Relaxed surfaces of FeNiAs4 (P2/m)

Miller indices refer to the conventional cell with roughly a = 5.1 Å, b = 3.1 Å, c = 5.9 Å, beta = 90.2°. A slab's termination, or an adsorbate's site, needn't be the most stable one. Unless it was free, the lattice is the bulk crystal's, which may come from another functional.

A (110) slab (32 As, 8 Fe and 8 Ni atoms), relaxed in RPBE:
48
Lattice="6.0817 0 0 -0.0195 11.9865 0 0 0 23.2283" pbc="T T F"
As 3.412 5.141 7.218
As 3.402 11.134 7.218
As 0.452 3.82 7.283
As 0.442 9.813 7.283
Ni 4.354 3.009 7.784
Ni 4.344 9.002 7.784
Fe 1.326 5.892 7.916
Fe 1.316 11.885 7.916
As 5.237 0.758 8.007
As 2.169 2.121 7.991
As 5.228 6.752 8.007
As 2.159 8.114 7.991
As 5.181 3.858 9.811
As 5.171 9.851 9.811
As 2.119 5.177 9.892
As 2.109 11.17 9.892
Fe 5.973 0.016 10.325
Ni 2.976 2.988 10.338
Fe 5.964 6.01 10.325
Ni 2.966 8.981 10.338
As 0.757 2.173 10.695
As 0.748 8.166 10.695
As 3.829 0.808 10.788
As 3.819 6.801 10.788
As 0.617 5.183 12.441
As 0.607 11.176 12.441
As 3.688 3.817 12.533
As 3.679 9.811 12.533
Ni 1.47 3.003 12.89
Fe 4.554 5.974 12.904
Ni 1.46 8.996 12.89
Fe 4.544 11.968 12.904
As 2.327 0.814 13.337
As 2.317 6.807 13.337
As 5.346 2.132 13.417
As 5.336 8.126 13.417
As 2.277 3.87 15.237
As 5.29 5.232 15.221
As 2.267 9.863 15.237
As 5.28 11.225 15.221
Fe 3.12 0.098 15.312
Fe 3.11 6.092 15.312
Ni 0.092 2.982 15.444
Ni 0.082 8.975 15.444
As 3.994 2.171 15.945
As 3.984 8.164 15.945
As 1.034 0.849 16.01
As 1.024 6.843 16.01

A (110) slab with H added as an adsorbate (32 As, 8 Fe, 1 H and 8 Ni atoms), relaxed in RPBE with the first 24 atoms held:
49
Lattice="6.0817 0 0 -0.0195 11.9865 0 0 0 23.2283" pbc="T T F"
As 0.453 3.821 6.032
As 3.413 5.142 5.968
As 0.444 9.814 6.032
As 3.403 11.135 5.968
Ni 4.355 3.009 6.533
Ni 4.345 9.002 6.533
As 2.17 2.122 6.741
Fe 1.327 5.893 6.666
As 2.16 8.115 6.741
Fe 1.317 11.886 6.666
As 5.238 0.759 6.757
As 5.229 6.752 6.757
As 5.182 3.858 8.561
As 2.119 5.177 8.642
As 5.172 9.852 8.561
As 2.109 11.171 8.642
Fe 5.974 0.017 9.075
Ni 2.977 2.988 9.088
Fe 5.964 6.01 9.075
Ni 2.967 8.981 9.088
As 0.758 2.173 9.445
As 0.748 8.167 9.445
As 3.829 0.808 9.538
As 3.82 6.801 9.538
As 0.612 5.179 11.196
As 0.623 11.171 11.196
As 3.683 3.816 11.263
As 3.678 9.803 11.28
Fe 4.547 5.97 11.65
Ni 1.472 2.996 11.667
Ni 1.454 8.989 11.653
Fe 4.561 11.968 11.659
As 2.363 0.808 12.072
As 2.313 6.802 12.092
As 5.346 2.147 12.152
As 5.333 8.118 12.164
As 5.239 11.195 13.942
As 2.227 3.865 14.029
As 5.265 5.223 13.967
As 2.255 9.855 14.034
Fe 3.1 0.087 14.071
Fe 3.085 6.076 14.07
Ni 0.034 2.99 14.214
Ni 0.066 8.959 14.195
As 3.939 2.145 14.714
As 3.965 8.142 14.712
As 0.934 0.845 14.802
As 1.001 6.828 14.772
H 0.764 0.527 16.299

A (110) slab with H added as an adsorbate (32 As, 8 Fe, 1 H and 8 Ni atoms), relaxed in RPBE with the first 24 atoms held:
49
Lattice="6.0817 0 0 -0.0195 11.9865 0 0 0 23.2283" pbc="T T F"
As 0.453 3.821 6.032
As 3.413 5.142 5.968
As 0.444 9.814 6.032
As 3.403 11.135 5.968
Ni 4.355 3.009 6.533
Ni 4.345 9.002 6.533
As 2.17 2.122 6.741
Fe 1.327 5.893 6.666
As 2.16 8.115 6.741
Fe 1.317 11.886 6.666
As 5.238 0.759 6.757
As 5.229 6.752 6.757
As 5.182 3.858 8.561
As 2.119 5.177 8.642
As 5.172 9.852 8.561
As 2.109 11.171 8.642
Fe 5.974 0.017 9.075
Ni 2.977 2.988 9.088
Fe 5.964 6.01 9.075
Ni 2.967 8.981 9.088
As 0.758 2.173 9.445
As 0.748 8.167 9.445
As 3.829 0.808 9.538
As 3.82 6.801 9.538
As 0.623 5.186 11.194
As 0.601 11.182 11.203
As 3.688 3.831 11.273
As 3.68 9.817 11.276
Fe 4.561 5.983 11.645
Ni 1.467 9.002 11.642
Fe 4.528 11.974 11.646
Ni 1.464 3.003 11.653
As 2.313 0.818 12.109
As 2.326 6.812 12.088
As 5.33 2.143 12.167
As 5.344 8.134 12.17
As 2.324 3.87 13.973
As 5.326 5.245 13.961
As 2.322 9.851 13.973
As 5.338 11.224 13.958
Fe 3.22 0.06 14.115
Fe 3.143 6.093 14.055
Ni 0.134 2.999 14.164
Ni 0.129 8.976 14.189
As 1.065 0.895 14.698
As 4.039 2.189 14.723
As 4.026 8.157 14.701
As 1.06 6.848 14.762
H 3.378 11.649 15.583

A (110) slab with Cl added as an adsorbate (32 As, 1 Cl, 8 Fe and 8 Ni atoms), relaxed in RPBE with the first 24 atoms held:
49
Lattice="6.0817 0 0 -0.0195 11.9865 0 0 0 23.2283" pbc="T T F"
As 0.453 3.821 6.032
As 3.413 5.142 5.968
As 0.444 9.814 6.032
As 3.403 11.135 5.968
Ni 4.355 3.009 6.533
Ni 4.345 9.002 6.533
As 2.17 2.122 6.741
Fe 1.327 5.893 6.666
As 2.16 8.115 6.741
Fe 1.317 11.886 6.666
As 5.238 0.759 6.757
As 5.229 6.752 6.757
As 5.182 3.858 8.561
As 2.119 5.177 8.642
As 5.172 9.852 8.561
As 2.109 11.171 8.642
Fe 5.974 0.017 9.075
Ni 2.977 2.988 9.088
Fe 5.964 6.01 9.075
Ni 2.967 8.981 9.088
As 0.758 2.173 9.445
As 0.748 8.167 9.445
As 3.829 0.808 9.538
As 3.82 6.801 9.538
As 0.613 5.178 11.195
As 0.622 11.171 11.192
As 3.68 3.818 11.266
As 3.679 9.803 11.28
Fe 4.55 5.972 11.65
Ni 1.47 2.996 11.671
Ni 1.458 8.992 11.651
Fe 4.559 11.969 11.661
As 2.355 0.806 12.078
As 2.314 6.803 12.09
As 5.341 2.146 12.158
As 5.336 8.12 12.164
As 5.241 11.19 13.938
As 2.234 3.87 14.026
As 5.273 5.229 13.966
As 2.259 9.858 14.03
Fe 3.108 0.093 14.077
Fe 3.091 6.078 14.067
Ni 0.043 2.994 14.213
Ni 0.069 8.961 14.193
As 3.952 2.149 14.716
As 3.969 8.145 14.708
As 0.964 0.855 14.78
As 1.009 6.834 14.77
Cl 0.807 0.465 16.993

A (110) slab with Cl added as an adsorbate (32 As, 1 Cl, 8 Fe and 8 Ni atoms), relaxed in RPBE with the first 24 atoms held:
49
Lattice="6.0817 0 0 -0.0195 11.9865 0 0 0 23.2283" pbc="T T F"
As 0.453 3.821 6.032
As 3.413 5.142 5.968
As 0.444 9.814 6.032
As 3.403 11.135 5.968
Ni 4.355 3.009 6.533
Ni 4.345 9.002 6.533
As 2.17 2.122 6.741
Fe 1.327 5.893 6.666
As 2.16 8.115 6.741
Fe 1.317 11.886 6.666
As 5.238 0.759 6.757
As 5.229 6.752 6.757
As 5.182 3.858 8.561
As 2.119 5.177 8.642
As 5.172 9.852 8.561
As 2.109 11.171 8.642
Fe 5.974 0.017 9.075
Ni 2.977 2.988 9.088
Fe 5.964 6.01 9.075
Ni 2.967 8.981 9.088
As 0.758 2.173 9.445
As 0.748 8.167 9.445
As 3.829 0.808 9.538
As 3.82 6.801 9.538
As 0.607 5.184 11.195
As 0.608 11.175 11.189
As 3.666 3.836 11.255
As 3.688 9.805 11.27
Fe 4.546 5.979 11.647
Ni 1.461 8.999 11.634
Ni 1.454 3.003 11.68
Fe 4.537 11.972 11.699
As 2.338 0.81 12.075
As 2.309 6.808 12.085
As 5.306 2.161 12.183
As 5.336 8.122 12.171
As 2.262 9.815 13.893
As 2.248 3.917 13.975
As 5.273 5.281 13.981
As 5.202 11.165 13.987
Fe 3.083 0.098 14.116
Fe 3.083 6.103 14.063
Ni 0.061 3.049 14.212
Ni 0.065 8.969 14.192
As 0.925 0.904 14.588
As 3.964 2.241 14.699
As 3.96 8.167 14.733
As 1.015 6.87 14.801
Cl 2.106 11.98 16.464
